Relaxed surfaces of Ca3Sn2S3Se2 (I4/mmm)

Miller indices refer to the conventional cell with roughly a = 4.1 Å, c = 29.2 Å. A slab's termination, or an adsorbate's site, needn't be the most stable one. Unless it was free, the lattice is the bulk crystal's, which may come from another functional.

A (001) slab (3 Ca, 3 S, 2 Se and 2 Sn atoms), relaxed in r2SCAN+rVV10 with the first 2 atoms held:
10
Lattice="4.1154 0 0 0 4.1154 0 0 0 26.6604" pbc="T T F"
Se 0 0 13.386
Sn 2.058 2.058 13.361
Se 0 0 7.575
Sn 2.058 2.058 7.656
Ca 0 0 10.407
S 2.058 2.058 10.414
Ca 0 0 16.32
S 2.058 2.058 16.272
Ca 2.058 2.058 19.035
S 0 0 19.137

A (110) slab (12 Ca, 12 S, 8 Se and 8 Sn atoms), relaxed in r2SCAN+rVV10:
40
Lattice="5.82 0 0 -2.91 14.567 0 0 0 23.75" pbc="T T F"
Sn 2.91 2.91 7.401
Sn 0 11.657 7.401
S 2.91 0 7.598
Se 0 2.943 7.57
S 2.91 5.888 7.62
S 0 8.679 7.62
Se 2.91 11.624 7.57
Ca 0 0 7.711
Ca 0 5.917 7.711
Ca 2.91 8.65 7.711
Se 2.91 2.934 10.127
Se 0 11.633 10.127
Sn 0 2.926 10.332
Sn 2.91 11.641 10.332
Ca 2.91 0 10.391
Ca 2.91 5.862 10.421
Ca 0 8.705 10.421
S 0 0 10.462
S 0 5.854 10.476
S 2.91 8.713 10.476
S 2.91 0 13.288
Ca 0 5.862 13.329
S 2.91 5.854 13.274
S 0 8.713 13.274
Ca 2.91 8.705 13.329
Ca 0 0 13.359
Sn 2.91 2.926 13.418
Sn 0 11.641 13.418
Se 0 2.934 13.623
Se 2.91 11.633 13.623
Ca 2.91 0 16.039
Ca 2.91 5.917 16.039
Ca 0 8.65 16.039
S 0 5.888 16.13
S 2.91 8.679 16.13
S 0 0 16.152
Se 2.91 2.943 16.18
Se 0 11.624 16.18
Sn 0 2.91 16.349
Sn 2.91 11.657 16.349

A (001) slab (3 Ca, 3 S, 2 Se and 2 Sn atoms), relaxed in r2SCAN+rVV10 with the first 2 atoms held:
10
Lattice="4.1154 0 0 0 4.1154 0 0 0 26.6737" pbc="T T F"
Ca 0 0 13.395
S 2.058 2.058 13.375
S 2.058 2.058 7.465
Ca 0 0 7.566
Se 0 0 10.426
Sn 2.058 2.058 10.381
S 0 0 16.227
Ca 2.058 2.058 16.205
Sn 0 0 18.995
Se 2.058 2.058 19.031

A (112) slab (12 Ca, 12 S, 8 Se and 8 Sn atoms), relaxed in r2SCAN+rVV10 with the first 16 atoms held:
40
Lattice="5.82 0 0 0 14.8548 0 0 0 25.8611" pbc="T T F"
S 0 13.145 10.939
Ca 2.91 13.145 10.939
Sn 0 1.147 11.51
Se 2.91 1.171 11.515
S 0 4.041 12.088
Ca 2.91 4.061 12.092
Ca 0 6.803 12.64
S 2.91 6.824 12.644
Se 0 9.693 13.217
Sn 2.91 9.718 13.222
Ca 0 12.575 13.793
S 2.91 12.575 13.793
Se 0 0.601 14.368
Sn 2.91 0.577 14.363
Ca 0 3.491 14.946
S 2.91 3.471 14.942
Se 0 11.026 7.419
Sn 2.91 11.269 7.365
S 2.91 13.725 8.19
Ca 0 13.758 8.271
Se 0 1.807 8.718
Sn 2.91 1.916 8.756
S 2.91 4.58 9.338
Ca 0 4.626 9.41
S 0 7.333 9.844
Ca 2.91 7.334 9.927
Se 2.91 10.276 9.933
Sn 0 10.236 9.994
S 0 6.219 15.396
Ca 2.91 6.299 15.496
Se 2.91 9.243 15.923
Sn 0 9.396 15.988
S 0 12.017 16.505
Ca 2.91 12.095 16.471
Se 2.91 0.076 17.188
Sn 0 0.162 17.172
Ca 2.91 2.993 17.629
S 0 2.888 17.682
Ca 0 5.615 18.033
S 2.91 5.648 18.205

A (114) slab (12 Ca, 12 S, 8 Se and 8 Sn atoms), relaxed in r2SCAN+rVV10:
40
Lattice="5.82 0 0 2.91 15.6866 0 0 0 25.307" pbc="T T F"
Sn 5.82 9.016 7.396
Se 2.91 8.671 7.592
S 5.82 2.25 8.203
Ca 2.91 2.295 8.317
S 5.82 11.308 8.651
Ca 2.91 11.257 8.819
Ca 5.82 4.717 9.336
S 2.91 4.812 9.299
Sn 5.82 14.179 9.513
Se 5.82 7.646 9.748
Se 2.91 14.006 9.774
Sn 2.91 7.508 10.01
Ca 5.82 1.125 10.745
S 2.91 1.113 10.782
Ca 5.82 10.229 11.27
S 2.91 10.318 11.389
S 5.82 3.712 11.919
Ca 2.91 3.762 11.922
Se 5.82 13.138 11.981
Sn 2.91 12.988 12.317
Sn 5.82 6.509 12.99
Se 2.91 6.359 13.326
Ca 2.91 0.049 13.385
S 5.82 0.099 13.388
S 5.82 9.179 13.918
Ca 2.91 9.268 14.037
S 2.91 2.697 14.525
Ca 5.82 2.686 14.562
Sn 5.82 11.989 15.297
Se 5.82 5.491 15.533
Se 2.91 11.851 15.559
Sn 2.91 5.318 15.794
S 5.82 14.685 16.008
Ca 2.91 14.78 15.971
Ca 5.82 8.24 16.488
S 2.91 8.189 16.656
Ca 2.91 1.516 16.99
S 5.82 1.56 17.104
Se 5.82 10.826 17.715
Sn 2.91 10.481 17.911
